Relaxed surfaces of Rb2C2N7B9 (Amm2)

Miller indices refer to the conventional cell with roughly a = 5.7 Å, b = 7.7 Å, c = 13.3 Å. A slab's termination, or an adsorbate's site, needn't be the most stable one. Unless it was free, the lattice is the bulk crystal's, which may come from another functional.

A (100) slab (27 B, 6 C, 21 N and 6 Rb atoms), relaxed in r2SCAN with the first 22 atoms held:
60
Lattice="7.6602 0 0 3.8301 6.6346 0 0 0 32.9536" pbc="T T F"
Rb 7.66 0.366 13.635
Rb 7.66 4.644 13.635
B 1.303 1.066 16.477
B 3.83 1.088 16.477
B 6.357 1.066 16.477
N 2.566 1.821 16.477
N 5.094 1.821 16.477
C 7.66 1.8 16.477
B 2.554 3.269 16.477
B 5.107 3.269 16.477
B 7.66 3.288 16.477
N 3.83 4.013 16.477
N 6.363 4.015 16.477
N 8.957 4.015 16.477
B 3.83 5.482 16.477
B 6.367 5.481 16.477
B 8.954 5.481 16.477
N 5.094 6.209 16.477
C 7.66 6.222 16.477
N 10.227 6.209 16.477
Rb 7.66 0.366 19.319
Rb 7.66 4.644 19.319
Rb 7.66 4.236 8.235
B 3.83 0.969 10.737
C 7.66 6.099 10.72
B 1.3 0.942 10.751
B 6.361 0.942 10.751
N 2.567 1.702 10.762
N 5.093 1.702 10.762
C 7.66 1.683 10.773
B 2.557 3.149 10.81
B 5.103 3.149 10.81
N 3.83 3.896 10.794
B 3.83 5.371 10.785
B 6.36 5.366 10.8
B 8.961 5.366 10.8
N 5.095 6.091 10.798
N 10.226 6.091 10.798
B 7.66 3.16 10.866
N 6.362 3.896 10.857
N 8.958 3.896 10.857
B 1.305 1.076 22.13
B 6.355 1.076 22.13
C 7.66 1.808 22.137
B 3.83 5.487 22.142
B 3.83 1.094 22.163
N 2.566 1.83 22.153
N 5.094 1.83 22.153
B 2.549 3.28 22.158
B 5.112 3.28 22.158
B 7.66 3.305 22.186
N 3.83 4.021 22.162
N 6.364 4.023 22.171
N 8.957 4.023 22.171
B 6.373 5.485 22.196
B 8.948 5.485 22.196
N 5.094 6.217 22.155
C 7.66 6.233 22.19
N 10.227 6.217 22.155
Rb 7.66 0.424 24.741
